Relaxed point defects in Nb9VO25 (I-4)

Each is one defect in a periodic cell, named by the atoms that it adds and removes. Nearby atoms may have rearranged, and its site needn't be the most stable one. Unless it was free, the lattice is the bulk crystal's, which may come from another functional.

Sn in place of one Nb atom (Nb26O75SnV3, charge +1), loosely relaxed in r2SCAN:
105
Lattice="0 0 -11.4544 7.895 -7.895 -5.7272 -7.895 -7.895 -5.7272" pbc="T T T"
O 0.391 -15.037 -21.186
Nb -1.821 -10.631 -19.161
O -2.759 -12.36 -19.079
O -0.157 -11.352 -19.143
Nb 0.012 -15.737 -19.012
Nb 1.681 -12.316 -18.973
O 0.801 -13.936 -18.818
O 4.435 -10.683 -17.171
O -2.321 -10.389 -17.216
Nb -4.455 -9.577 -17.239
O 0.822 -9.068 -17.186
O -6.062 -8.704 -17.232
O 1.791 -11.747 -17.133
Nb 2.746 -9.706 -17.076
O 3.465 -8.05 -17.098
O 0.806 -13.967 -15.506
O -2.781 -12.345 -15.251
O -0.159 -11.366 -15.296
Nb -1.822 -10.643 -15.34
O -3.916 -9.674 -15.308
O 3.907 -6.13 -15.288
O -2.485 -5.549 -15.291
Nb 0.013 -15.756 -15.203
Nb 1.671 -12.353 -15.212
O 2.479 -10.24 -15.193
O -1.171 -8.718 -15.245
O 1.183 -7.096 -15.225
V 0.004 -7.915 -14.294
O -6.113 -8.707 -13.563
O 6.089 -7.104 -13.577
O 0.124 -15.509 -13.382
O -2.337 -10.377 -13.397
Nb -4.463 -9.571 -13.437
O 0.825 -9.113 -13.366
O -3.493 -7.727 -13.376
O -0.831 -6.722 -13.386
Nb 4.453 -6.213 -13.425
Nb -2.754 -6.076 -13.361
O 2.331 -5.429 -13.39
O -4.461 -5.104 -13.386
O -1.797 -3.973 -13.375
O 1.712 -11.989 -13.302
O 4.449 -10.696 -13.349
Nb 2.756 -9.734 -13.282
O 3.482 -8.087 -13.265
O -0.201 -11.472 -11.515
Nb -1.842 -10.665 -11.529
O -3.937 -9.653 -11.5
O 3.942 -6.123 -11.485
O -2.506 -5.594 -11.46
Nb 1.823 -5.157 -11.512
O 0.147 -4.477 -11.503
Nb -1.716 -3.521 -11.457
Sn -0.055 -0.137 -11.498
O -2.827 -12.331 -11.427
O 2.437 -10.342 -11.41
O -1.161 -8.751 -11.445
O 1.194 -7.103 -11.435
O 2.769 -3.456 -11.449
Nb 1.671 -12.297 -11.307
O -0.81 -1.919 -11.309
O 0.748 -13.989 -10.726
V 0.005 -7.912 -10.509
O 4.45 -10.663 -9.586
O -2.324 -10.375 -9.582
Nb -4.452 -9.583 -9.609
O 0.826 -9.095 -9.573
O -6.086 -8.714 -9.647
O 6.073 -7.098 -9.632
O -0.828 -6.728 -9.59
Nb 4.446 -6.215 -9.599
O 2.321 -5.421 -9.568
O -4.456 -5.121 -9.567
O 1.793 -11.767 -9.457
O 3.46 -8.051 -9.523
O -3.479 -7.747 -9.508
Nb -2.755 -6.089 -9.501
O -1.793 -4.028 -9.543
Nb 2.752 -9.712 -9.445
O -0.805 -1.761 -8.005
O -3.932 -9.687 -7.674
O 3.929 -6.136 -7.657
Nb 1.823 -5.155 -7.688
O 0.167 -4.41 -7.659
Nb -1.639 -3.397 -7.687
O 2.51 -10.174 -7.579
O -1.184 -8.71 -7.603
O 1.174 -7.081 -7.622
O -2.49 -5.561 -7.624
O 2.778 -3.445 -7.625
V 0 -7.89 -6.67
O 6.064 -7.104 -5.75
O -0.812 -6.694 -5.751
Nb 4.453 -6.232 -5.771
O 2.313 -5.433 -5.752
O -1.74 -3.878 -5.756
O -0.098 -0.193 -5.792
O -3.437 -7.74 -5.729
Nb -2.75 -6.073 -5.714
O -4.525 -5.193 -5.726
Nb 1.817 -5.158 -3.873
O 0.154 -4.437 -3.847
O 2.777 -3.458 -3.818
Nb -1.666 -3.43 -3.832
O -0.796 -1.801 -3.677

Sn in place of one Nb atom (Nb26O75SnV3, charge +3), loosely relaxed in r2SCAN:
105
Lattice="0 0 -11.4544 7.895 -7.895 -5.7272 -7.895 -7.895 -5.7272" pbc="T T T"
O 0.192 -15.374 -21.072
O -2.766 -12.343 -19.088
Nb 1.635 -12.329 -19.07
O -0.157 -11.312 -19.135
Nb -1.844 -10.64 -19.138
O 0.768 -13.927 -18.892
O 1.801 -11.752 -17.188
O 4.455 -10.743 -17.197
O -2.32 -10.358 -17.209
Nb 2.81 -9.728 -17.16
Nb -4.472 -9.571 -17.215
O 0.855 -9.121 -17.239
O -6.126 -8.764 -17.218
O 3.555 -8.07 -17.169
O 0.791 -13.944 -15.426
O -2.783 -12.321 -15.272
Nb 1.648 -12.329 -15.297
O -0.16 -11.326 -15.313
Nb -1.83 -10.619 -15.332
O 2.497 -10.185 -15.277
O -3.943 -9.66 -15.298
O -1.192 -8.683 -15.259
O 3.899 -6.116 -15.297
O -2.547 -5.569 -15.284
O 1.194 -7.116 -15.21
Nb -0.009 -15.728 -15.056
V -0.008 -7.91 -14.284
O -6.111 -8.681 -13.457
O 6.046 -7.13 -13.478
O 1.798 -11.833 -13.396
O -2.366 -10.364 -13.4
Nb 2.778 -9.693 -13.389
Nb -4.5 -9.553 -13.419
O 0.8 -9.121 -13.374
O -0.843 -6.695 -13.402
Nb 4.441 -6.212 -13.411
O 2.31 -5.413 -13.39
O -4.461 -5.113 -13.351
O -1.802 -3.991 -13.358
O 4.458 -10.657 -13.348
O 3.44 -8.023 -13.346
O -3.486 -7.753 -13.347
Nb -2.803 -6.084 -13.336
O 0.18 -15.393 -13.207
Nb 7.867 -7.867 -13.22
Sn 1.447 -11.944 -11.458
O -0.466 -11.705 -11.483
Nb -2.008 -10.661 -11.507
O 2.439 -10.17 -11.46
O -3.985 -9.652 -11.477
O -1.17 -8.796 -11.454
O 3.929 -6.112 -11.48
Nb 1.833 -5.154 -11.511
O 0.176 -4.375 -11.492
O 2.818 -3.465 -11.452
O -3.063 -12.258 -11.448
O 1.139 -7.067 -11.434
O -2.473 -5.601 -11.433
Nb -1.708 -3.604 -11.41
O -0.931 -1.839 -11.254
Nb -0.106 -0.176 -11.312
V -0.029 -7.927 -10.508
O 4.45 -10.666 -9.621
O -2.365 -10.357 -9.559
Nb -4.505 -9.582 -9.556
O 0.811 -9.117 -9.598
O -0.869 -6.761 -9.57
Nb 4.444 -6.19 -9.578
O 2.313 -5.411 -9.575
O -4.455 -5.108 -9.596
O 1.791 -11.836 -9.524
Nb 2.776 -9.683 -9.484
O -6.125 -8.71 -9.504
O 3.461 -8.024 -9.535
O -3.515 -7.756 -9.525
O 6.062 -7.091 -9.491
Nb -2.806 -6.101 -9.475
O -1.806 -4.044 -9.506
O -0.775 -1.827 -7.799
O -3.939 -9.67 -7.654
O 1.239 -7.143 -7.691
O 3.907 -6.105 -7.659
Nb 1.814 -5.149 -7.686
O 2.517 -10.19 -7.635
O -1.179 -8.693 -7.617
O -2.58 -5.591 -7.566
O 0.109 -4.513 -7.645
Nb -1.653 -3.433 -7.616
O 2.716 -3.442 -7.636
V 0.09 -7.96 -6.747
O 6.156 -6.893 -5.758
Nb 4.437 -6.221 -5.764
O -5.597 -6.023 -5.781
O 2.252 -5.474 -5.756
O -3.415 -7.733 -5.709
O -0.65 -6.725 -5.736
Nb -2.474 -6.194 -5.682
O -1.791 -3.963 -5.713
O -0.072 -0.088 -5.674
O -4.51 -5.26 -5.649
Nb 1.793 -5.17 -3.88
O 0.115 -4.459 -3.87
O 2.731 -3.462 -3.816
Nb -1.661 -3.411 -3.774
O -0.811 -1.784 -3.549

Sn in place of one Nb atom (Nb26O75SnV3, charge +2, atomic moments summing to 0.8 μB), loosely relaxed in r2SCAN:
105
Lattice="0 0 -11.4544 7.895 -7.895 -5.7272 -7.895 -7.895 -5.7272" pbc="T T T"
O 0.166 -15.408 -21.068
O -2.777 -12.332 -19.078
Nb 1.653 -12.328 -19.072
O -0.165 -11.315 -19.122
Nb -1.84 -10.63 -19.137
O 0.778 -13.926 -18.933
O 1.793 -11.759 -17.185
O 4.456 -10.74 -17.202
O -2.327 -10.351 -17.205
Nb 2.804 -9.725 -17.155
Nb -4.479 -9.582 -17.213
O 0.852 -9.121 -17.235
O -6.125 -8.755 -17.222
O 3.552 -8.072 -17.161
O 0.798 -13.941 -15.394
O -2.786 -12.316 -15.268
Nb 1.657 -12.328 -15.288
O -0.165 -11.326 -15.32
Nb -1.825 -10.607 -15.329
O 2.499 -10.187 -15.278
O -3.948 -9.656 -15.296
O -1.192 -8.679 -15.255
O 3.899 -6.118 -15.294
O -2.531 -5.579 -15.292
O 1.196 -7.118 -15.205
Nb -0.017 -15.74 -15.075
V -0.007 -7.906 -14.28
O -6.112 -8.69 -13.453
O 6.046 -7.112 -13.466
O 1.772 -11.814 -13.393
O 4.444 -10.676 -13.35
O -2.367 -10.363 -13.395
Nb 2.765 -9.687 -13.388
Nb -4.497 -9.563 -13.419
O 0.801 -9.119 -13.372
O 3.453 -8.028 -13.352
O -3.488 -7.752 -13.354
O -0.839 -6.707 -13.383
Nb 4.437 -6.196 -13.41
Nb -2.792 -6.089 -13.356
O 2.31 -5.415 -13.386
O -4.453 -5.112 -13.358
O -1.795 -3.998 -13.367
O 0.154 -15.424 -13.224
Nb 7.865 -7.867 -13.245
O -0.451 -11.684 -11.478
Nb -1.993 -10.643 -11.506
O 2.444 -10.162 -11.458
O -3.968 -9.651 -11.474
O -1.163 -8.791 -11.451
O 3.918 -6.116 -11.476
Nb 1.826 -5.164 -11.509
O 0.171 -4.389 -11.494
O -3.035 -12.263 -11.434
Sn 1.461 -11.942 -11.449
O 1.155 -7.077 -11.432
O -2.481 -5.603 -11.44
Nb -1.723 -3.623 -11.42
O 2.804 -3.464 -11.448
O -0.922 -1.858 -11.278
Nb -0.108 -0.195 -11.326
V -0.02 -7.922 -10.505
O 4.445 -10.67 -9.617
O -2.366 -10.354 -9.555
Nb -4.504 -9.593 -9.552
O 0.811 -9.113 -9.586
O -0.862 -6.755 -9.576
Nb 4.442 -6.178 -9.574
O 2.315 -5.41 -9.57
O -4.449 -5.104 -9.585
O 1.777 -11.804 -9.514
Nb 2.768 -9.682 -9.477
O -6.123 -8.714 -9.513
O 3.465 -8.026 -9.523
O -3.515 -7.754 -9.525
O 6.059 -7.085 -9.509
Nb -2.8 -6.104 -9.475
O -1.8 -4.042 -9.511
O -0.793 -1.825 -7.775
O -3.942 -9.66 -7.65
O 1.238 -7.142 -7.686
O 3.908 -6.106 -7.654
Nb 1.815 -5.151 -7.686
O 2.517 -10.188 -7.627
O -1.18 -8.684 -7.613
O -2.545 -5.605 -7.574
O 0.118 -4.499 -7.647
Nb -1.67 -3.442 -7.62
O 2.725 -3.446 -7.623
V 0.089 -7.956 -6.742
O 6.163 -6.897 -5.755
Nb 4.447 -6.212 -5.762
O 2.261 -5.48 -5.753
O -3.42 -7.735 -5.703
O -0.649 -6.726 -5.73
Nb -2.482 -6.196 -5.685
O -5.63 -6.015 -5.716
O -4.521 -5.23 -5.723
O -1.796 -3.974 -5.719
O -0.053 -0.054 -5.684
Nb 1.793 -5.179 -3.879
O 0.123 -4.456 -3.875
O 2.738 -3.467 -3.815
Nb -1.675 -3.425 -3.788
O -0.816 -1.794 -3.593

Ge in place of one Nb atom (GeNb26O75V3, charge -1), loosely relaxed in r2SCAN:
105
Lattice="0 0 -11.4544 7.895 -7.895 -5.7272 -7.895 -7.895 -5.7272" pbc="T T T"
O 0 -15.788 -21.06
O 0.805 -13.947 -19.081
O -2.799 -12.338 -19.066
Nb 1.671 -12.334 -19.085
O -0.174 -11.348 -19.101
Nb -1.841 -10.636 -19.111
O 0 -15.788 -17.183
O 1.78 -11.803 -17.182
O 4.464 -10.664 -17.205
O -2.346 -10.362 -17.19
Nb -4.534 -9.506 -17.192
O 0.822 -9.079 -17.206
O -6.154 -8.675 -17.188
O 3.478 -8.064 -17.153
Ge -7.895 -7.893 -17.176
Nb 2.763 -9.734 -17.148
O 0.803 -13.946 -15.261
O -2.796 -12.337 -15.253
Nb 1.669 -12.332 -15.262
O -0.174 -11.344 -15.322
Nb -1.841 -10.633 -15.323
O 2.482 -10.209 -15.26
O -3.947 -9.644 -15.285
O 3.946 -6.143 -15.282
O -2.48 -5.577 -15.262
Nb 0 -15.788 -15.199
O -1.193 -8.7 -15.245
O 1.193 -7.088 -15.244
V 0 -7.895 -14.315
O 1.752 -11.841 -13.356
O 4.443 -10.69 -13.382
O -2.315 -10.376 -13.377
Nb -4.438 -9.565 -13.376
O 0.806 -9.089 -13.387
O -6.052 -8.7 -13.376
O 6.051 -7.09 -13.374
O -0.806 -6.699 -13.389
Nb 4.438 -6.224 -13.374
O 2.315 -5.413 -13.376
O -4.443 -5.097 -13.385
O -1.749 -3.945 -13.356
Nb 2.739 -9.736 -13.313
O 3.448 -8.066 -13.315
O -3.449 -7.721 -13.324
Nb -2.74 -6.052 -13.318
O -0.171 -11.374 -11.484
Nb -1.839 -10.657 -11.489
O -3.909 -9.672 -11.456
O 3.908 -6.115 -11.454
Nb 1.839 -5.132 -11.489
O 0.169 -4.416 -11.477
O 0.782 -14.049 -11.449
O -2.772 -12.357 -11.431
Nb 1.613 -12.428 -11.448
O 2.468 -10.241 -11.448
O -1.183 -8.715 -11.427
O 1.182 -7.074 -11.426
O -2.468 -5.548 -11.45
Nb -1.611 -3.358 -11.448
O 2.77 -3.43 -11.434
O -0.781 -1.738 -11.447
V 0 -7.895 -10.498
O 1.75 -11.845 -9.555
O 4.446 -10.693 -9.569
Nb -4.44 -9.565 -9.553
O 0.811 -9.088 -9.571
O -6.054 -8.7 -9.556
O 6.054 -7.088 -9.554
O -0.811 -6.701 -9.572
Nb 4.44 -6.222 -9.552
O -4.446 -5.097 -9.572
O -1.751 -3.943 -9.556
O -2.318 -10.375 -9.545
Nb 2.742 -9.735 -9.528
O 3.454 -8.067 -9.537
O -3.453 -7.721 -9.544
Nb -2.743 -6.053 -9.53
O 2.318 -5.414 -9.544
Nb 1.841 -5.151 -7.656
Nb 0 0.001 -7.7
O 2.481 -10.211 -7.639
O -3.952 -9.644 -7.63
O -1.191 -8.705 -7.609
O -7.894 -7.894 -7.573
O 1.191 -7.084 -7.609
O 3.95 -6.145 -7.628
O -2.48 -5.576 -7.64
O 0.173 -4.441 -7.642
Nb -1.672 -3.453 -7.633
O 2.799 -3.45 -7.615
O -0.804 -1.841 -7.629
V 0.001 -7.895 -6.678
O -0.819 -6.709 -5.753
O -4.464 -5.126 -5.752
O -3.476 -7.725 -5.709
O 6.155 -7.112 -5.736
Nb 4.535 -6.282 -5.736
Nb -2.761 -6.055 -5.697
O 2.346 -5.428 -5.735
O -1.779 -3.984 -5.729
Nb 1.842 -5.153 -3.869
O 0.173 -4.445 -3.863
Nb -1.67 -3.455 -3.811
O 2.796 -3.45 -3.803
O -0.803 -1.841 -3.81

Ge in place of one Nb atom (GeNb26O75V3, charge +1), loosely relaxed in r2SCAN:
105
Lattice="0 0 -11.4544 7.895 -7.895 -5.7272 -7.895 -7.895 -5.7272" pbc="T T T"
O 0.366 -15.038 -21.497
O -2.767 -12.364 -19.079
O -0.174 -11.351 -19.116
Nb -1.837 -10.627 -19.143
O 0.799 -13.961 -18.981
Nb 1.674 -12.323 -19.018
Nb 0.002 -15.77 -18.928
O -6.224 -8.791 -17.252
O 1.781 -11.786 -17.152
O 4.452 -10.676 -17.182
O -2.347 -10.364 -17.214
Nb -4.546 -9.542 -17.238
O 0.813 -9.08 -17.192
Nb 2.733 -9.712 -17.104
O 3.465 -8.063 -17.125
O 0.799 -13.983 -15.357
O -2.795 -12.339 -15.258
O -0.177 -11.366 -15.316
Nb -1.838 -10.636 -15.348
O -3.958 -9.647 -15.317
O 3.951 -6.153 -15.307
O -2.486 -5.552 -15.274
Nb 1.669 -12.345 -15.226
O 2.481 -10.238 -15.219
O -1.184 -8.714 -15.234
O 1.181 -7.092 -15.243
Nb 0.006 -15.772 -15.084
V 0.003 -7.906 -14.3
O -6.125 -8.683 -13.581
O 6.117 -7.109 -13.587
O 4.46 -10.7 -13.367
O -2.363 -10.37 -13.399
Nb -4.472 -9.562 -13.441
O 0.833 -9.095 -13.376
O -0.829 -6.713 -13.385
Nb 4.467 -6.225 -13.43
O 2.355 -5.44 -13.399
O -4.459 -5.094 -13.382
O -1.769 -3.958 -13.355
O 1.726 -11.925 -13.323
Nb 2.762 -9.739 -13.3
O 3.496 -8.092 -13.293
O -3.495 -7.716 -13.344
Nb -2.75 -6.067 -13.342
O 0.073 -15.63 -13.231
O -0.187 -11.385 -11.52
Nb -1.859 -10.654 -11.524
O -3.959 -9.662 -11.495
O 3.966 -6.144 -11.488
Nb 1.839 -5.15 -11.518
O 0.178 -4.427 -11.511
Ge -0.112 -0.249 -11.523
O -2.741 -12.39 -11.441
O 2.457 -10.311 -11.421
O -1.176 -8.736 -11.436
O 1.186 -7.084 -11.44
O -2.489 -5.554 -11.45
Nb -1.698 -3.485 -11.426
O 2.805 -3.466 -11.448
Nb 1.648 -12.287 -11.342
O -0.815 -1.835 -11.238
O 0.806 -13.941 -10.856
V 0.004 -7.903 -10.51
O 4.466 -10.667 -9.576
O -2.346 -10.381 -9.575
Nb -4.458 -9.583 -9.594
O 0.836 -9.079 -9.577
O -6.093 -8.706 -9.576
O 6.089 -7.094 -9.561
O -0.825 -6.717 -9.586
Nb 4.451 -6.216 -9.591
O 2.336 -5.43 -9.566
O -4.46 -5.119 -9.566
O 1.781 -11.754 -9.474
Nb 2.759 -9.717 -9.466
O 3.473 -8.055 -9.527
O -3.474 -7.74 -9.527
Nb -2.75 -6.083 -9.5
O -1.772 -4.016 -9.539
O -0.793 -1.78 -7.904
O -3.962 -9.661 -7.658
Nb 1.843 -5.163 -7.682
O 0.181 -4.427 -7.65
Nb -1.638 -3.424 -7.653
O 2.505 -10.188 -7.593
O -1.189 -8.709 -7.621
O 1.17 -7.078 -7.603
O 3.957 -6.147 -7.649
O -2.485 -5.565 -7.62
O 2.769 -3.433 -7.631
V -0.014 -7.893 -6.67
O 6.127 -7.224 -5.783
Nb 4.538 -6.291 -5.776
O 2.362 -5.435 -5.755
O -3.535 -7.716 -5.721
O -0.85 -6.721 -5.75
Nb -2.793 -6.064 -5.7
O -4.488 -5.116 -5.74
O -1.739 -3.896 -5.741
O -0.067 -0.134 -5.705
Nb 1.839 -5.169 -3.89
O 0.176 -4.44 -3.867
O 2.788 -3.459 -3.813
Nb -1.657 -3.445 -3.806
O -0.791 -1.809 -3.665

Ge in place of one Nb atom (GeNb26O75V3, charge +3), loosely relaxed in r2SCAN:
105
Lattice="0 0 -11.4544 7.895 -7.895 -5.7272 -7.895 -7.895 -5.7272" pbc="T T T"
O 0.135 -15.419 -21.075
Nb 1.625 -12.344 -19.161
O -2.761 -12.339 -19.076
O -0.162 -11.302 -19.132
Nb -1.847 -10.627 -19.128
O 0.765 -13.937 -18.941
O 1.803 -11.835 -17.205
O 4.478 -10.713 -17.207
O -2.341 -10.348 -17.194
Nb 2.798 -9.774 -17.165
Nb -4.484 -9.552 -17.206
O 0.852 -9.176 -17.247
O -6.062 -8.585 -17.221
O 3.49 -8.096 -17.164
O 0.787 -13.971 -15.479
Nb 1.634 -12.364 -15.333
O -2.778 -12.325 -15.271
Nb -1.833 -10.618 -15.318
O 2.501 -10.248 -15.266
O -3.943 -9.646 -15.293
O 3.9 -6.139 -15.291
O -2.52 -5.58 -15.3
O -0.157 -11.336 -15.242
O -1.163 -8.701 -15.244
O 1.197 -7.13 -15.166
Nb -0.02 -15.755 -15.061
V -0.003 -7.926 -14.246
O -6.139 -8.721 -13.46
O 6.041 -7.117 -13.453
O -4.482 -5.105 -13.458
O -2.372 -10.367 -13.393
Nb 2.787 -9.713 -13.404
Nb -4.511 -9.566 -13.42
O 0.816 -9.154 -13.353
O -0.88 -6.719 -13.383
Nb 4.439 -6.195 -13.403
O 2.324 -5.414 -13.374
O -1.816 -4.007 -13.362
O 1.666 -11.882 -13.264
O 4.408 -10.753 -13.255
O 3.477 -8.064 -13.345
O -3.524 -7.747 -13.329
Nb -2.813 -6.09 -13.35
O 0.149 -15.403 -13.234
Nb 7.852 -7.878 -13.231
O 2.515 -13.269 -11.817
O -0.407 -11.643 -11.46
Nb -2.024 -10.648 -11.499
O 2.369 -10.204 -11.459
O -3.968 -9.677 -11.47
O 3.917 -6.105 -11.473
Nb 1.831 -5.167 -11.5
O 0.137 -4.471 -11.487
O -2.971 -12.31 -11.432
Ge 1.325 -11.69 -11.428
O -1.152 -8.816 -11.441
O 1.147 -7.081 -11.433
O -2.57 -5.588 -11.435
Nb -1.698 -3.615 -11.423
O 2.702 -3.396 -11.446
O -0.821 -1.906 -11.294
Nb -0.097 -0.193 -11.328
V -0.02 -7.93 -10.503
O 1.693 -11.859 -9.652
O 4.457 -10.652 -9.646
O 0.818 -9.113 -9.583
O -0.886 -6.755 -9.596
Nb 4.445 -6.188 -9.569
O 2.32 -5.406 -9.57
O -2.372 -10.355 -9.547
Nb 2.777 -9.695 -9.483
Nb -4.512 -9.601 -9.543
O -6.133 -8.731 -9.511
O 3.454 -8.036 -9.538
O -3.539 -7.751 -9.535
O 6.053 -7.101 -9.509
Nb -2.805 -6.111 -9.475
O -1.83 -4.033 -9.514
O -4.484 -5.099 -9.441
O -0.845 -1.821 -7.821
O 2.51 -10.241 -7.651
O 1.249 -7.151 -7.69
O 3.905 -6.121 -7.652
Nb 1.822 -5.158 -7.682
O 0.127 -4.491 -7.657
O -3.942 -9.658 -7.641
O -1.176 -8.68 -7.605
O -2.502 -5.617 -7.573
Nb -1.656 -3.457 -7.624
O 2.743 -3.461 -7.625
V 0.114 -7.981 -6.742
O 6.109 -7.007 -5.774
Nb 4.428 -6.256 -5.758
O -3.41 -7.694 -5.712
O -0.573 -6.741 -5.703
Nb -2.398 -6.206 -5.7
O 2.264 -5.478 -5.747
O -1.718 -3.966 -5.71
O -0.082 -0.11 -5.688
O -4.293 -4.994 -5.54
Nb 1.797 -5.189 -3.869
O 0.132 -4.463 -3.834
O 2.749 -3.48 -3.809
Nb -1.665 -3.431 -3.78
O -0.81 -1.803 -3.55

Ge in place of one Nb atom (GeNb26O75V3, charge +2, atomic moments summing to 0.8 μB), loosely relaxed in r2SCAN:
105
Lattice="0 0 -11.4544 7.895 -7.895 -5.7272 -7.895 -7.895 -5.7272" pbc="T T T"
O 0.143 -15.459 -21.057
O -2.772 -12.348 -19.077
Nb 1.643 -12.31 -19.127
O -0.166 -11.303 -19.114
Nb -1.85 -10.638 -19.134
Nb -0.014 -15.76 -18.989
O 0.779 -13.915 -19
O 1.804 -11.817 -17.187
O 4.469 -10.71 -17.198
O -2.346 -10.35 -17.202
Nb 2.783 -9.76 -17.158
Nb -4.474 -9.576 -17.208
O 0.836 -9.138 -17.242
O -6.081 -8.667 -17.217
O 3.505 -8.091 -17.163
O 0.799 -13.927 -15.333
O -2.782 -12.33 -15.267
O -0.165 -11.316 -15.327
Nb -1.834 -10.614 -15.325
O 2.485 -10.205 -15.266
O -3.946 -9.666 -15.284
O -1.206 -8.684 -15.251
O 3.904 -6.138 -15.292
O -2.524 -5.575 -15.293
Nb 1.645 -12.31 -15.236
O 1.181 -7.106 -15.213
Nb -0.006 -15.752 -15.101
V -0.022 -7.896 -14.284
O -2.338 -10.385 -13.382
Nb 2.749 -9.707 -13.383
Nb -4.48 -9.578 -13.398
O 0.793 -9.096 -13.378
O -6.104 -8.715 -13.414
O 6.043 -7.129 -13.441
O -0.859 -6.703 -13.378
Nb 4.436 -6.215 -13.403
Nb -2.808 -6.083 -13.359
O 2.312 -5.411 -13.384
O -4.464 -5.093 -13.434
O -1.806 -3.991 -13.37
O 1.718 -11.785 -13.294
O 4.439 -10.667 -13.332
O 3.435 -8.041 -13.323
O -3.5 -7.749 -13.343
O 0.138 -15.465 -13.242
Ge 1.455 -11.806 -11.453
O -0.291 -11.62 -11.471
Nb -1.921 -10.671 -11.501
O 2.369 -10.216 -11.457
O -3.916 -9.684 -11.469
O 3.913 -6.105 -11.474
Nb 1.825 -5.172 -11.507
O 0.148 -4.441 -11.492
O -2.912 -12.318 -11.432
O -1.153 -8.801 -11.441
O 7.873 -7.887 -11.418
O 1.159 -7.082 -11.428
O -2.534 -5.586 -11.442
Nb -1.716 -3.623 -11.424
O 2.746 -3.434 -11.444
O -0.848 -1.895 -11.317
Nb -0.09 -0.207 -11.342
V -0.023 -7.912 -10.498
O 1.717 -11.774 -9.62
O 4.441 -10.666 -9.633
O -2.343 -10.374 -9.56
Nb -4.488 -9.602 -9.563
O 0.808 -9.076 -9.555
O 3.455 -8.041 -9.553
O -0.877 -6.737 -9.59
Nb 4.444 -6.196 -9.572
O 2.316 -5.408 -9.566
Nb 2.753 -9.702 -9.49
O -6.119 -8.737 -9.543
O -3.526 -7.748 -9.529
O 6.06 -7.099 -9.524
Nb -2.815 -6.094 -9.476
O -4.459 -5.08 -9.513
O -1.807 -4.023 -9.512
O -3.943 -9.668 -7.653
O 1.219 -7.13 -7.666
O 3.912 -6.127 -7.651
Nb 1.815 -5.156 -7.685
O -0.798 -1.818 -7.744
O 2.51 -10.213 -7.64
O -1.197 -8.685 -7.611
O -2.531 -5.599 -7.58
O 0.127 -4.48 -7.65
O 2.751 -3.461 -7.61
Nb -1.671 -3.438 -7.618
V 0.069 -7.958 -6.731
O 6.13 -6.991 -5.757
Nb 4.44 -6.246 -5.758
O 2.282 -5.469 -5.75
O -3.457 -7.712 -5.702
O -0.678 -6.733 -5.723
Nb -2.512 -6.18 -5.689
O -5.678 -5.68 -5.721
O -4.464 -5.069 -5.735
O -1.785 -3.97 -5.721
Nb 1.794 -5.179 -3.877
O 0.132 -4.44 -3.87
O 2.765 -3.477 -3.82
Nb -1.679 -3.427 -3.793
O -0.822 -1.794 -3.625

Ge in place of one Nb atom (GeNb26O75V3, atomic moments summing to 0.8 μB), loosely relaxed in r2SCAN:
105
Lattice="0 0 -11.4544 7.895 -7.895 -5.7272 -7.895 -7.895 -5.7272" pbc="T T T"
O 0.81 -13.963 -19.127
O -2.789 -12.357 -19.069
Nb 1.676 -12.339 -19.132
O -0.157 -11.366 -19.088
Nb -1.82 -10.656 -19.124
O 1.795 -11.827 -17.18
O 4.446 -10.658 -17.197
O -2.322 -10.383 -17.188
Nb -4.417 -9.546 -17.193
O 0.813 -9.064 -17.199
O -6.045 -8.676 -17.19
O 3.465 -8.078 -17.156
Nb 2.728 -9.75 -17.146
O -0.155 -11.368 -15.323
Nb -1.825 -10.666 -15.307
O -3.904 -9.678 -15.272
O 1.18 -7.086 -15.263
O 3.916 -6.145 -15.276
O -2.508 -5.566 -15.262
O 0.808 -13.967 -15.214
O -2.785 -12.363 -15.248
Nb 1.669 -12.342 -15.214
O 2.47 -10.225 -15.247
O -1.186 -8.727 -15.243
V -0.002 -7.901 -14.323
O 4.448 -10.67 -13.376
O -2.278 -10.41 -13.364
Nb -4.417 -9.583 -13.365
O 0.814 -9.084 -13.387
O -6.036 -8.701 -13.358
Nb -7.874 -7.9 -13.373
O 6.067 -7.099 -13.39
O -0.805 -6.702 -13.397
Nb 4.444 -6.238 -13.374
O 2.313 -5.416 -13.373
O -4.441 -5.115 -13.362
O -1.764 -3.952 -13.36
O 1.773 -11.853 -13.313
Nb 2.741 -9.748 -13.328
O 3.443 -8.073 -13.292
O -3.437 -7.742 -13.339
Nb -2.742 -6.067 -13.332
O -0.081 -11.407 -11.471
Nb -1.763 -10.69 -11.488
O -3.862 -9.705 -11.459
O 7.878 -7.907 -11.455
O 3.917 -6.114 -11.455
O -2.47 -5.577 -11.451
Nb 1.837 -5.132 -11.491
O 0.169 -4.411 -11.476
Nb 0.119 -15.546 -11.449
O 0.874 -13.83 -11.445
O -2.751 -12.368 -11.434
Ge 1.657 -12.168 -11.448
O 2.427 -10.326 -11.448
O -1.16 -8.743 -11.432
O 1.174 -7.069 -11.433
Nb -1.621 -3.368 -11.45
O 2.773 -3.431 -11.434
O -0.801 -1.766 -11.448
V 0.002 -7.895 -10.497
O 1.771 -11.842 -9.589
O 4.454 -10.675 -9.574
O -2.281 -10.408 -9.56
Nb -4.416 -9.582 -9.567
O 0.824 -9.074 -9.57
O -6.036 -8.704 -9.582
O 3.446 -8.078 -9.562
O -0.814 -6.701 -9.574
Nb 4.44 -6.248 -9.556
O 2.311 -5.418 -9.552
O -4.445 -5.114 -9.578
O -1.769 -3.952 -9.551
O -0.019 -0.083 -9.562
Nb 2.745 -9.758 -9.515
Nb -7.878 -7.909 -9.526
O -3.442 -7.742 -9.54
O 6.066 -7.104 -9.54
Nb -2.749 -6.065 -9.532
Nb 1.822 -5.155 -7.674
O 2.471 -10.225 -7.641
O -3.911 -9.68 -7.645
O -1.198 -8.724 -7.609
O 1.138 -7.056 -7.586
O 3.907 -6.147 -7.64
O -2.517 -5.563 -7.64
O 0.161 -4.43 -7.65
Nb -1.666 -3.451 -7.638
O 2.798 -3.453 -7.613
O -0.795 -1.842 -7.595
V -0.053 -7.876 -6.651
O -0.916 -6.719 -5.756
O -3.516 -7.703 -5.714
O 6.088 -7.058 -5.746
Nb 4.436 -6.246 -5.739
Nb -2.911 -5.969 -5.706
O 2.33 -5.41 -5.735
O -4.562 -5.069 -5.73
O -1.813 -3.994 -5.732
Nb 1.83 -5.154 -3.855
O 0.16 -4.451 -3.859
O -0.785 -1.855 -3.851
Nb -1.664 -3.463 -3.809
O 2.795 -3.455 -3.805
O -0.013 -0.091 -1.894
